Relaxed crystal structures

HfTa (Cmmm), relaxed in r2SCAN:
{"group": "Cmmm", "cell": {"a": 3.424, "b": 4.772, "c": 4.847}, "sites": [["Ta", "2a", 0, 0, 0], ["Hf", "2c", 0.5, 0, 0.5]]}

HfTa (P4/nmm), relaxed in r2SCAN:
{"group": "P4/nmm", "origin": 2, "cell": {"a": 3.374, "c": 7.084}, "sites": [["Hf", "2c", 0.25, 0.25, 0.1445], ["Ta", "2c", 0.25, 0.25, 0.6013]]}

TaB (Cmcm), relaxed in PBEsol:
{"group": "Cmcm", "cell": {"a": 3.265, "b": 8.648, "c": 3.145}, "sites": [["Ta", "4c", 0, 0.1456, 0.25], ["B", "4c", 0, 0.4399, 0.25]]}

TaB (Pnma), relaxed in r2SCAN:
{"group": "Pnma", "cell": {"a": 6.107, "b": 3.164, "c": 4.655}, "sites": [["Ta", "4c", 0.1751, 0.25, 0.1232], ["B", "4c", 0.0324, 0.25, 0.6044]]}

TaNb (P42/mmc), relaxed in r2SCAN:
{"group": "P4_2/mmc", "cell": {"a": 5.411, "c": 5.057}, "sites": [["Nb", "2c", 0, 0.5, 0], ["Nb", "2e", 0, 0, 0.25], ["Ta", "4k", 0.2527, 0.5, 0.5]]}

TaNb (P42/mmc), relaxed in r2SCAN:
{"group": "P4_2/mmc", "cell": {"a": 5.239, "c": 5.394}, "sites": [["Ta", "2c", 0, 0.5, 0], ["Ta", "2e", 0, 0, 0.25], ["Nb", "4k", 0.248, 0.5, 0.5]]}

TaNb (Cmmm), relaxed in r2SCAN:
{"group": "Cmmm", "cell": {"a": 14.562, "b": 14.521, "c": 5.251}, "sites": [["Ta", "2a", 0, 0, 0], ["Nb", "2c", 0.5, 0, 0.5], ["Ta", "4g", 0.3935, 0, 0], ["Nb", "4j", 0, 0.1065, 0.5], ["Nb", "8p", 0.296, 0.1699, 0], ["Ta", "8q", 0.1687, 0.2032, 0.5], ["Ta", "8p", 0.096, 0.1639, 0], ["Ta", "8q", 0.3364, 0.0963, 0.5], ["Nb", "8o", 0.1819, 0, 0.2512], ["Nb", "8n", 0, 0.3188, 0.2489]]}

PaTa (P4/nmm), relaxed in r2SCAN:
{"group": "P4/nmm", "origin": 2, "cell": {"a": 3.429, "c": 7.165}, "sites": [["Pa", "2c", 0.25, 0.25, 0.133], ["Ta", "2c", 0.25, 0.25, 0.6102]]}

TaNb (P4/nmm), relaxed in r2SCAN:
{"group": "P4/nmm", "origin": 2, "cell": {"a": 3.299, "c": 6.621}, "sites": [["Nb", "2c", 0.25, 0.25, 0.1237], ["Ta", "2c", 0.25, 0.25, 0.6262]]}
